Relaxed structures from a DFT study of Ti at the Σ11 (332)[1-10] symmetric tilt grain boundary in fcc Cu

They can include metastable forms and reference structures, such as a clean host or a free molecule. Learned potentials proposed many of the starting structures, and made any amorphous part.

A periodic cell (Cu247Ti), relaxed in r2SCAN with the first 40 atoms held:
248
Lattice="10.1135 0 0 5.0567 11.8591 0 0 0 24.1077" pbc="T T T"
Cu 1.264 0.145 0.593
Cu 3.793 0.145 0.593
Cu 6.321 0.145 0.593
Cu 8.849 0.145 0.593
Cu 2.528 2.314 0.646
Cu 5.057 2.314 0.646
Cu 7.585 2.314 0.646
Cu 10.113 2.314 0.646
Cu 3.793 4.415 1.07
Cu 6.321 4.415 1.07
Cu 8.849 4.415 1.07
Cu 11.377 4.415 1.07
Cu 5.057 6.715 1.414
Cu 7.585 6.715 1.414
Cu 10.113 6.715 1.414
Cu 12.641 6.715 1.414
Cu 6.321 8.959 1.498
Cu 8.849 8.959 1.498
Cu 11.377 8.959 1.498
Cu 13.906 8.959 1.498
Cu 3.793 3.03 22.609
Cu 6.321 3.03 22.609
Cu 8.849 3.03 22.609
Cu 11.377 3.03 22.609
Cu 2.528 0.786 22.694
Cu 5.057 0.786 22.694
Cu 7.585 0.786 22.694
Cu 10.113 0.786 22.694
Cu 6.321 10.344 23.037
Cu 8.849 10.344 23.037
Cu 11.377 10.344 23.037
Cu 13.906 10.344 23.037
Cu 3.793 6.074 23.515
Cu 6.321 6.074 23.515
Cu 8.849 6.074 23.515
Cu 11.377 6.074 23.515
Cu 5.057 8.244 23.462
Cu 7.585 8.244 23.462
Cu 10.113 8.244 23.462
Cu 12.641 8.244 23.462
Cu 5.056 10.944 2.361
Cu 7.585 10.944 2.36
Cu 10.114 10.944 2.361
Cu 12.642 10.944 2.361
Cu 1.264 1.303 2.693
Cu 3.793 1.301 2.698
Cu 6.321 1.302 2.697
Cu 8.848 1.301 2.699
Cu 2.529 3.442 2.981
Cu 5.057 3.445 2.982
Cu 7.584 3.445 2.983
Cu 10.113 3.442 2.981
Cu 3.793 5.645 3.295
Cu 6.321 5.645 3.296
Cu 8.849 5.645 3.294
Cu 11.378 5.643 3.286
Cu 5.059 7.876 3.578
Cu 7.584 7.876 3.577
Cu 10.113 7.877 3.575
Cu 12.643 7.876 3.576
Cu 6.32 9.93 4.179
Cu 8.848 9.929 4.178
Cu 11.377 9.928 4.178
Cu 13.905 9.928 4.18
Cu 2.526 0.22 4.609
Cu 5.056 0.218 4.614
Cu 7.583 0.219 4.614
Cu 10.113 0.22 4.609
Cu 1.263 2.395 4.915
Cu 3.794 2.398 4.918
Cu 6.32 2.4 4.919
Cu 8.846 2.398 4.918
Cu 2.527 4.577 5.198
Cu 5.057 4.583 5.208
Cu 7.584 4.582 5.209
Cu 10.114 4.578 5.198
Cu 3.792 6.777 5.516
Cu 6.322 6.775 5.519
Cu 8.85 6.777 5.516
Cu 11.378 6.773 5.505
Cu 5.056 8.889 6.019
Cu 7.586 8.889 6.018
Cu 10.116 8.888 6.018
Cu 12.64 8.889 6.019
Cu 6.321 10.995 6.531
Cu 8.846 10.996 6.527
Cu 11.377 10.993 6.533
Cu 13.908 10.996 6.528
Cu 2.53 1.325 6.838
Cu 5.059 1.322 6.846
Cu 7.583 1.322 6.846
Cu 10.112 1.325 6.838
Cu 3.796 3.506 7.129
Cu 6.322 3.509 7.133
Cu 8.848 3.506 7.129
Cu 11.378 3.502 7.126
Cu 2.529 5.674 7.413
Cu 5.056 5.691 7.436
Cu 7.587 5.69 7.437
Cu 10.114 5.675 7.412
Cu 11.379 7.838 7.855
Cu 3.796 7.85 7.853
Cu 6.322 7.852 7.856
Cu 8.847 7.85 7.853
Cu 5.059 9.903 8.477
Cu 7.58 9.904 8.476
Cu 10.11 9.897 8.482
Cu 12.646 9.896 8.482
Cu 1.264 0.274 8.754
Cu 3.788 0.271 8.757
Cu 6.321 0.252 8.77
Cu 8.854 0.272 8.758
Cu 2.53 2.469 9.063
Cu 5.066 2.455 9.068
Cu 7.577 2.455 9.068
Cu 10.114 2.47 9.063
Cu 3.809 4.588 9.352
Cu 6.32 4.611 9.357
Cu 8.832 4.587 9.351
Cu 11.377 4.601 9.354
Cu 10.076 6.772 9.63
Cu 12.676 6.772 9.631
Cu 5.066 6.833 9.674
Cu 7.574 6.832 9.675
Ti 11.376 8.704 10.647
Cu 3.825 8.813 10.571
Cu 6.321 8.818 10.571
Cu 8.815 8.817 10.557
Cu 5.063 11.076 10.645
Cu 7.58 11.076 10.645
Cu 10.1 11.068 10.652
Cu 12.657 11.069 10.652
Cu 1.267 1.524 10.982
Cu 3.79 1.528 10.986
Cu 6.323 1.52 11
Cu 8.857 1.53 10.985
Cu 2.522 3.633 11.408
Cu 5.055 3.621 11.409
Cu 7.586 3.621 11.409
Cu 10.121 3.633 11.408
Cu 11.376 5.845 11.449
Cu 3.795 5.794 11.452
Cu 6.319 5.789 11.459
Cu 8.844 5.792 11.451
Cu 5.066 9.565 12.713
Cu 7.581 9.564 12.711
Cu 6.323 11.737 12.652
Cu 8.842 11.737 12.653
Cu 11.379 11.71 12.652
Cu 13.917 11.738 12.654
Cu 10.094 9.574 12.761
Cu 12.664 9.576 12.762
Cu 3.783 7.461 13.109
Cu 6.322 7.454 13.117
Cu 8.86 7.46 13.109
Cu 11.38 7.462 13.173
Cu 1.266 2.917 13.544
Cu 3.793 2.919 13.55
Cu 8.852 2.918 13.548
Cu 2.522 5.162 13.46
Cu 5.053 5.159 13.463
Cu 7.587 5.159 13.463
Cu 10.119 5.163 13.46
Cu 6.322 2.913 13.551
Cu 2.528 0.937 14.423
Cu 5.058 0.93 14.418
Cu 7.586 0.931 14.418
Cu 10.117 0.937 14.424
Cu 6.321 10.574 14.758
Cu 8.838 10.584 14.776
Cu 11.378 10.578 14.78
Cu 13.918 10.585 14.777
Cu 5.056 8.424 15.035
Cu 7.586 8.424 15.035
Cu 10.107 8.428 15.065
Cu 12.649 8.428 15.066
Cu 3.79 6.225 15.344
Cu 6.32 6.223 15.346
Cu 8.85 6.224 15.345
Cu 11.377 6.213 15.37
Cu 2.53 3.99 15.627
Cu 5.06 3.99 15.628
Cu 7.585 3.99 15.628
Cu 10.114 3.99 15.627
Cu 1.266 1.941 16.244
Cu 3.796 1.941 16.243
Cu 6.322 1.937 16.242
Cu 8.849 1.94 16.244
Cu 10.113 11.649 16.68
Cu 12.645 11.65 16.681
Cu 5.064 11.653 16.683
Cu 7.581 11.653 16.682
Cu 6.322 9.464 16.974
Cu 8.847 9.465 16.982
Cu 11.379 9.464 16.989
Cu 13.912 9.465 16.983
Cu 5.057 7.279 17.263
Cu 7.584 7.28 17.262
Cu 10.113 7.276 17.271
Cu 12.642 7.276 17.272
Cu 3.795 5.085 17.569
Cu 6.322 5.087 17.57
Cu 8.85 5.085 17.569
Cu 11.379 5.078 17.583
Cu 2.529 2.975 18.084
Cu 5.059 2.976 18.082
Cu 7.584 2.976 18.082
Cu 10.114 2.975 18.083
Cu 1.264 0.869 18.602
Cu 3.792 0.866 18.595
Cu 6.321 0.866 18.596
Cu 8.849 0.866 18.595
Cu 5.058 10.53 18.902
Cu 7.585 10.529 18.901
Cu 10.113 10.529 18.903
Cu 12.643 10.529 18.904
Cu 3.792 8.344 19.19
Cu 6.32 8.344 19.189
Cu 8.848 8.343 19.189
Cu 11.377 8.343 19.195
Cu 5.056 6.163 19.492
Cu 7.584 6.163 19.492
Cu 10.113 6.161 19.494
Cu 12.641 6.162 19.495
Cu 3.793 4.012 19.922
Cu 6.321 4.014 19.921
Cu 8.849 4.012 19.921
Cu 11.378 4.009 19.929
Cu 2.53 1.96 20.536
Cu 5.057 1.96 20.534
Cu 7.584 1.961 20.534
Cu 10.112 1.96 20.536
Cu 6.322 11.583 20.814
Cu 8.85 11.585 20.814
Cu 11.378 11.584 20.814
Cu 13.907 11.585 20.814
Cu 5.056 9.381 21.123
Cu 7.586 9.381 21.122
Cu 10.112 9.382 21.124
Cu 12.643 9.382 21.125
Cu 3.793 7.238 21.411
Cu 6.322 7.238 21.411
Cu 8.85 7.238 21.411
Cu 11.378 7.237 21.413
Cu 2.529 5.018 21.746
Cu 5.057 5.018 21.745
Cu 7.586 5.018 21.744
Cu 10.113 5.018 21.746

A periodic cell (Cu247Ti), relaxed in r2SCAN with the first 40 atoms held:
248
Lattice="10.1135 0 0 5.0567 11.8591 0 0 0 24.1077" pbc="T T T"
Cu 1.264 0.145 0.593
Cu 3.793 0.145 0.593
Cu 6.321 0.145 0.593
Cu 8.849 0.145 0.593
Cu 2.528 2.314 0.646
Cu 5.057 2.314 0.646
Cu 7.585 2.314 0.646
Cu 10.113 2.314 0.646
Cu 3.793 4.415 1.07
Cu 6.321 4.415 1.07
Cu 8.849 4.415 1.07
Cu 11.377 4.415 1.07
Cu 5.057 6.715 1.414
Cu 7.585 6.715 1.414
Cu 10.113 6.715 1.414
Cu 12.641 6.715 1.414
Cu 6.321 8.959 1.498
Cu 8.849 8.959 1.498
Cu 11.377 8.959 1.498
Cu 13.906 8.959 1.498
Cu 3.793 3.03 22.609
Cu 6.321 3.03 22.609
Cu 8.849 3.03 22.609
Cu 11.377 3.03 22.609
Cu 2.528 0.786 22.694
Cu 5.057 0.786 22.694
Cu 7.585 0.786 22.694
Cu 10.113 0.786 22.694
Cu 6.321 10.344 23.037
Cu 8.849 10.344 23.037
Cu 11.377 10.344 23.037
Cu 13.906 10.344 23.037
Cu 3.793 6.074 23.515
Cu 6.321 6.074 23.515
Cu 8.849 6.074 23.515
Cu 11.377 6.074 23.515
Cu 5.057 8.244 23.462
Cu 7.585 8.244 23.462
Cu 10.113 8.244 23.462
Cu 12.641 8.244 23.462
Cu 5.057 10.947 2.36
Cu 7.586 10.945 2.36
Cu 10.114 10.945 2.36
Cu 12.642 10.945 2.361
Cu 1.262 1.301 2.696
Cu 3.793 1.296 2.702
Cu 6.32 1.297 2.702
Cu 8.851 1.301 2.696
Cu 2.53 3.439 2.982
Cu 5.056 3.44 2.984
Cu 7.583 3.439 2.982
Cu 10.113 3.438 2.983
Cu 3.794 5.643 3.292
Cu 6.32 5.643 3.292
Cu 8.85 5.639 3.286
Cu 11.377 5.639 3.286
Cu 5.058 7.879 3.576
Cu 7.586 7.879 3.574
Cu 10.115 7.877 3.566
Cu 12.642 7.879 3.574
Cu 6.321 9.933 4.176
Cu 8.85 9.932 4.176
Cu 11.377 9.933 4.177
Cu 13.906 9.933 4.177
Cu 2.522 0.22 4.613
Cu 5.056 0.214 4.625
Cu 7.59 0.221 4.614
Cu 10.113 0.217 4.621
Cu 1.265 2.393 4.921
Cu 3.793 2.391 4.925
Cu 6.319 2.391 4.925
Cu 8.847 2.393 4.922
Cu 2.53 4.573 5.201
Cu 5.057 4.574 5.207
Cu 7.584 4.573 5.201
Cu 10.113 4.57 5.2
Cu 3.794 6.772 5.507
Cu 6.322 6.772 5.507
Cu 8.848 6.762 5.491
Cu 11.381 6.762 5.491
Cu 5.058 8.896 6.011
Cu 7.583 8.894 6.008
Cu 10.115 8.883 6.003
Cu 12.646 8.894 6.008
Cu 6.315 10.998 6.547
Cu 8.839 10.996 6.546
Cu 11.391 10.995 6.547
Cu 13.911 10.998 6.546
Cu 2.527 1.329 6.853
Cu 5.057 1.309 6.861
Cu 7.588 1.33 6.855
Cu 10.114 1.331 6.851
Cu 3.802 3.498 7.135
Cu 6.315 3.497 7.136
Cu 8.85 3.511 7.133
Cu 11.381 3.511 7.132
Cu 2.548 5.663 7.42
Cu 5.059 5.685 7.429
Cu 7.569 5.662 7.42
Cu 10.115 5.678 7.418
Cu 3.805 7.836 7.831
Cu 6.311 7.837 7.832
Cu 8.819 7.794 7.794
Cu 11.41 7.794 7.794
Cu 5.058 9.882 8.501
Cu 7.552 9.871 8.494
Cu 12.679 9.869 8.499
Ti 10.116 9.83 8.579
Cu 1.261 0.273 8.773
Cu 3.782 0.288 8.79
Cu 6.331 0.289 8.792
Cu 8.853 0.273 8.774
Cu 2.523 2.497 9.075
Cu 5.059 2.489 9.081
Cu 7.595 2.498 9.077
Cu 10.116 2.486 9.07
Cu 3.792 4.634 9.355
Cu 6.324 4.634 9.354
Cu 8.858 4.649 9.351
Cu 11.371 4.648 9.351
Cu 5.056 6.856 9.667
Cu 7.583 6.864 9.659
Cu 10.114 6.907 9.65
Cu 12.643 6.865 9.66
Cu 3.796 8.812 10.616
Cu 6.314 8.812 10.616
Cu 8.832 8.784 10.698
Cu 11.389 8.782 10.701
Cu 5.055 11.071 10.655
Cu 7.595 11.059 10.659
Cu 10.112 11.12 10.728
Cu 12.628 11.06 10.66
Cu 1.269 1.537 10.99
Cu 3.794 1.548 11.006
Cu 6.33 1.549 11.009
Cu 8.856 1.538 10.991
Cu 2.526 3.653 11.398
Cu 5.059 3.656 11.402
Cu 7.592 3.654 11.398
Cu 10.115 3.656 11.394
Cu 3.788 5.83 11.448
Cu 6.325 5.83 11.448
Cu 8.855 5.84 11.444
Cu 11.373 5.839 11.445
Cu 5.054 9.578 12.727
Cu 6.314 11.747 12.655
Cu 13.906 11.746 12.656
Cu 8.826 11.759 12.683
Cu 11.395 11.757 12.684
Cu 7.572 9.584 12.755
Cu 10.111 9.592 12.764
Cu 12.65 9.582 12.756
Cu 3.785 7.472 13.125
Cu 6.32 7.473 13.124
Cu 8.843 7.469 13.143
Cu 11.375 7.468 13.144
Cu 1.262 2.922 13.53
Cu 3.791 2.919 13.532
Cu 6.322 2.919 13.532
Cu 8.852 2.922 13.53
Cu 2.524 5.168 13.454
Cu 5.055 5.171 13.454
Cu 7.586 5.169 13.453
Cu 10.111 5.171 13.455
Cu 5.054 0.946 14.433
Cu 10.112 0.948 14.431
Cu 2.515 0.951 14.438
Cu 7.595 0.951 14.439
Cu 6.314 10.587 14.771
Cu 8.844 10.584 14.78
Cu 11.377 10.583 14.782
Cu 13.907 10.586 14.771
Cu 5.054 8.43 15.046
Cu 7.581 8.431 15.055
Cu 10.111 8.43 15.059
Cu 12.64 8.43 15.056
Cu 3.789 6.225 15.345
Cu 6.319 6.225 15.345
Cu 8.846 6.221 15.352
Cu 11.375 6.22 15.353
Cu 2.528 3.988 15.617
Cu 5.056 3.988 15.617
Cu 7.585 3.988 15.616
Cu 10.113 3.99 15.619
Cu 1.261 1.947 16.258
Cu 3.791 1.944 16.253
Cu 6.321 1.944 16.253
Cu 8.851 1.947 16.259
Cu 5.056 11.655 16.685
Cu 7.584 11.653 16.685
Cu 10.113 11.653 16.686
Cu 12.642 11.653 16.685
Cu 6.32 9.467 16.982
Cu 8.849 9.466 16.989
Cu 11.378 9.466 16.989
Cu 13.907 9.467 16.982
Cu 5.055 7.278 17.266
Cu 7.584 7.279 17.266
Cu 10.112 7.277 17.27
Cu 12.64 7.279 17.267
Cu 3.793 5.084 17.565
Cu 6.321 5.083 17.564
Cu 8.849 5.082 17.57
Cu 11.378 5.082 17.57
Cu 2.529 2.979 18.088
Cu 5.056 2.978 18.088
Cu 7.583 2.979 18.088
Cu 10.113 2.98 18.093
Cu 1.263 0.868 18.601
Cu 3.791 0.868 18.601
Cu 6.319 0.868 18.601
Cu 8.847 0.869 18.601
Cu 5.056 10.53 18.903
Cu 7.584 10.529 18.905
Cu 10.113 10.53 18.905
Cu 12.642 10.529 18.905
Cu 3.79 8.344 19.19
Cu 6.319 8.344 19.19
Cu 8.847 8.342 19.193
Cu 11.375 8.343 19.193
Cu 5.055 6.161 19.491
Cu 7.583 6.162 19.49
Cu 10.112 6.161 19.494
Cu 12.64 6.162 19.491
Cu 3.791 4.014 19.924
Cu 6.319 4.014 19.924
Cu 8.847 4.013 19.926
Cu 11.378 4.013 19.927
Cu 2.528 1.962 20.537
Cu 5.055 1.962 20.538
Cu 7.583 1.962 20.537
Cu 10.112 1.961 20.537
Cu 6.321 11.584 20.815
Cu 8.849 11.584 20.816
Cu 11.378 11.584 20.815
Cu 13.906 11.584 20.815
Cu 5.057 9.381 21.123
Cu 7.585 9.381 21.125
Cu 10.113 9.381 21.124
Cu 12.642 9.381 21.125
Cu 3.793 7.237 21.41
Cu 6.321 7.237 21.41
Cu 8.849 7.236 21.412
Cu 11.378 7.237 21.412
Cu 2.529 5.019 21.746
Cu 5.056 5.018 21.747
Cu 7.584 5.019 21.745
Cu 10.113 5.017 21.748

A periodic cell (Cu247Ti), relaxed in r2SCAN with the first 40 atoms held:
248
Lattice="10.1135 0 0 5.0567 11.8591 0 0 0 24.1077" pbc="T T T"
Cu 1.264 0.145 0.593
Cu 3.793 0.145 0.593
Cu 6.321 0.145 0.593
Cu 8.849 0.145 0.593
Cu 2.528 2.314 0.646
Cu 5.057 2.314 0.646
Cu 7.585 2.314 0.646
Cu 10.113 2.314 0.646
Cu 3.793 4.415 1.07
Cu 6.321 4.415 1.07
Cu 8.849 4.415 1.07
Cu 11.377 4.415 1.07
Cu 5.057 6.715 1.414
Cu 7.585 6.715 1.414
Cu 10.113 6.715 1.414
Cu 12.641 6.715 1.414
Cu 6.321 8.959 1.498
Cu 8.849 8.959 1.498
Cu 11.377 8.959 1.498
Cu 13.906 8.959 1.498
Cu 3.793 3.03 22.609
Cu 6.321 3.03 22.609
Cu 8.849 3.03 22.609
Cu 11.377 3.03 22.609
Cu 2.528 0.786 22.694
Cu 5.057 0.786 22.694
Cu 7.585 0.786 22.694
Cu 10.113 0.786 22.694
Cu 6.321 10.344 23.037
Cu 8.849 10.344 23.037
Cu 11.377 10.344 23.037
Cu 13.906 10.344 23.037
Cu 3.793 6.074 23.515
Cu 6.321 6.074 23.515
Cu 8.849 6.074 23.515
Cu 11.377 6.074 23.515
Cu 5.057 8.244 23.462
Cu 7.585 8.244 23.462
Cu 10.113 8.244 23.462
Cu 12.641 8.244 23.462
Cu 5.056 10.949 2.365
Cu 7.586 10.95 2.365
Cu 10.114 10.947 2.361
Cu 12.642 10.946 2.361
Cu 1.264 1.305 2.701
Cu 3.792 1.305 2.7
Cu 6.321 1.305 2.697
Cu 8.85 1.305 2.7
Cu 2.528 3.448 2.986
Cu 5.056 3.447 2.984
Cu 7.586 3.447 2.984
Cu 10.114 3.448 2.986
Cu 3.791 5.649 3.296
Cu 8.851 5.649 3.295
Cu 11.378 5.649 3.295
Cu 6.321 5.65 3.289
Cu 5.056 7.884 3.575
Cu 7.586 7.884 3.576
Cu 10.114 7.886 3.573
Cu 12.641 7.885 3.573
Cu 6.32 9.936 4.177
Cu 8.849 9.939 4.183
Cu 11.377 9.939 4.183
Cu 13.904 9.938 4.182
Cu 2.526 0.229 4.624
Cu 5.057 0.227 4.617
Cu 7.583 0.227 4.616
Cu 10.112 0.229 4.622
Cu 1.263 2.408 4.927
Cu 3.79 2.406 4.923
Cu 6.32 2.406 4.919
Cu 8.85 2.406 4.923
Cu 2.527 4.588 5.212
Cu 5.057 4.592 5.202
Cu 7.585 4.592 5.201
Cu 10.115 4.588 5.211
Cu 3.791 6.787 5.512
Cu 6.322 6.785 5.509
Cu 8.853 6.787 5.511
Cu 11.378 6.786 5.511
Cu 5.057 8.902 6.017
Cu 7.586 8.903 6.018
Cu 10.115 8.901 6.019
Cu 12.641 8.901 6.019
Cu 6.321 11.008 6.535
Cu 8.848 11.009 6.542
Cu 11.378 11.008 6.54
Cu 13.906 11.009 6.541
Cu 5.055 1.339 6.846
Cu 7.589 1.339 6.845
Cu 2.528 1.343 6.859
Cu 10.117 1.342 6.858
Cu 3.796 3.525 7.132
Cu 6.324 3.526 7.123
Cu 8.852 3.525 7.131
Cu 11.38 3.519 7.149
Cu 2.528 5.7 7.432
Cu 5.056 5.702 7.425
Cu 7.59 5.702 7.424
Cu 10.118 5.7 7.432
Cu 6.322 7.855 7.842
Cu 3.791 7.859 7.851
Cu 8.852 7.859 7.85
Cu 11.379 7.856 7.851
Cu 5.06 9.903 8.472
Cu 7.581 9.902 8.473
Cu 10.112 9.906 8.476
Cu 12.642 9.905 8.477
Cu 1.265 0.292 8.785
Cu 3.79 0.282 8.771
Cu 6.322 0.286 8.76
Cu 8.855 0.282 8.77
Cu 2.531 2.48 9.106
Cu 5.066 2.496 9.056
Cu 7.581 2.496 9.057
Cu 10.118 2.481 9.105
Cu 6.322 4.639 9.345
Cu 3.795 4.638 9.355
Cu 8.848 4.638 9.354
Cu 11.379 4.622 9.369
Cu 7.582 6.85 9.66
Cu 10.118 6.839 9.665
Cu 12.636 6.839 9.665
Cu 5.06 6.85 9.66
Cu 3.779 8.805 10.551
Cu 6.32 8.806 10.568
Cu 8.861 8.806 10.552
Cu 11.376 8.82 10.559
Cu 5.048 11.034 10.639
Cu 7.596 11.034 10.64
Cu 10.121 11.065 10.638
Cu 12.637 11.065 10.638
Cu 3.85 1.539 10.984
Cu 6.326 1.525 10.982
Cu 8.802 1.54 10.983
Ti 1.268 1.492 11.241
Cu 5.071 3.647 11.401
Cu 7.574 3.646 11.401
Cu 2.557 3.68 11.421
Cu 10.087 3.679 11.419
Cu 6.322 5.816 11.449
Cu 3.81 5.845 11.453
Cu 8.833 5.843 11.453
Cu 11.378 5.831 11.462
Cu 8.826 11.706 12.622
Cu 11.376 11.716 12.637
Cu 13.928 11.707 12.622
Cu 5.024 9.457 12.708
Cu 7.617 9.456 12.708
Cu 10.117 9.543 12.702
Cu 12.637 9.544 12.702
Cu 6.322 11.47 12.705
Cu 11.376 7.456 13.149
Cu 3.767 7.425 13.17
Cu 6.318 7.412 13.165
Cu 8.871 7.424 13.169
Cu 3.787 2.902 13.534
Cu 6.322 2.9 13.549
Cu 8.857 2.903 13.535
Cu 5.056 5.146 13.464
Cu 7.585 5.146 13.464
Cu 2.534 5.175 13.472
Cu 10.107 5.174 13.471
Cu 11.379 2.983 13.592
Cu 2.5 0.92 14.363
Cu 5.046 0.909 14.397
Cu 7.595 0.91 14.396
Cu 10.141 0.92 14.363
Cu 8.84 10.558 14.744
Cu 11.376 10.561 14.745
Cu 13.911 10.56 14.744
Cu 6.319 10.512 14.829
Cu 5.051 8.398 15.065
Cu 7.588 8.398 15.064
Cu 10.114 8.422 15.06
Cu 12.639 8.423 15.06
Cu 3.795 6.204 15.372
Cu 6.319 6.194 15.369
Cu 8.844 6.204 15.371
Cu 11.376 6.215 15.363
Cu 2.533 3.994 15.644
Cu 5.054 3.971 15.627
Cu 7.588 3.971 15.626
Cu 10.11 3.993 15.644
Cu 1.265 1.933 16.219
Cu 3.783 1.919 16.214
Cu 6.32 1.92 16.218
Cu 8.859 1.92 16.213
Cu 5.056 11.644 16.666
Cu 7.586 11.644 16.665
Cu 10.111 11.636 16.659
Cu 12.644 11.637 16.659
Cu 6.322 9.443 17.011
Cu 8.847 9.46 16.981
Cu 11.379 9.462 16.979
Cu 13.911 9.461 16.981
Cu 5.057 7.266 17.281
Cu 7.584 7.266 17.281
Cu 10.112 7.274 17.276
Cu 12.642 7.274 17.276
Cu 3.796 5.075 17.586
Cu 6.322 5.067 17.579
Cu 8.848 5.075 17.586
Cu 11.379 5.08 17.584
Cu 2.529 2.962 18.073
Cu 5.056 2.957 18.068
Cu 7.586 2.957 18.067
Cu 10.113 2.962 18.072
Cu 1.263 0.859 18.584
Cu 3.792 0.856 18.584
Cu 6.32 0.854 18.579
Cu 8.847 0.856 18.584
Cu 5.057 10.527 18.902
Cu 7.585 10.527 18.902
Cu 10.112 10.525 18.896
Cu 12.643 10.525 18.895
Cu 3.792 8.342 19.195
Cu 6.319 8.335 19.205
Cu 8.847 8.341 19.195
Cu 11.376 8.343 19.192
Cu 5.057 6.156 19.502
Cu 7.583 6.156 19.501
Cu 10.112 6.159 19.5
Cu 12.642 6.159 19.501
Cu 3.794 4.001 19.919
Cu 6.321 3.999 19.917
Cu 8.848 4.001 19.918
Cu 11.377 4.003 19.92
Cu 2.528 1.952 20.528
Cu 5.057 1.95 20.527
Cu 7.584 1.95 20.527
Cu 10.113 1.952 20.528
Cu 6.322 11.584 20.812
Cu 8.85 11.582 20.811
Cu 11.378 11.582 20.809
Cu 13.906 11.581 20.811
Cu 5.056 9.382 21.126
Cu 7.585 9.382 21.125
Cu 10.113 9.382 21.123
Cu 12.642 9.382 21.123
Cu 3.793 7.237 21.414
Cu 6.321 7.237 21.418
Cu 8.849 7.237 21.414
Cu 11.378 7.238 21.414
Cu 2.529 5.015 21.744
Cu 5.057 5.014 21.744
Cu 7.585 5.014 21.743
Cu 10.113 5.014 21.744
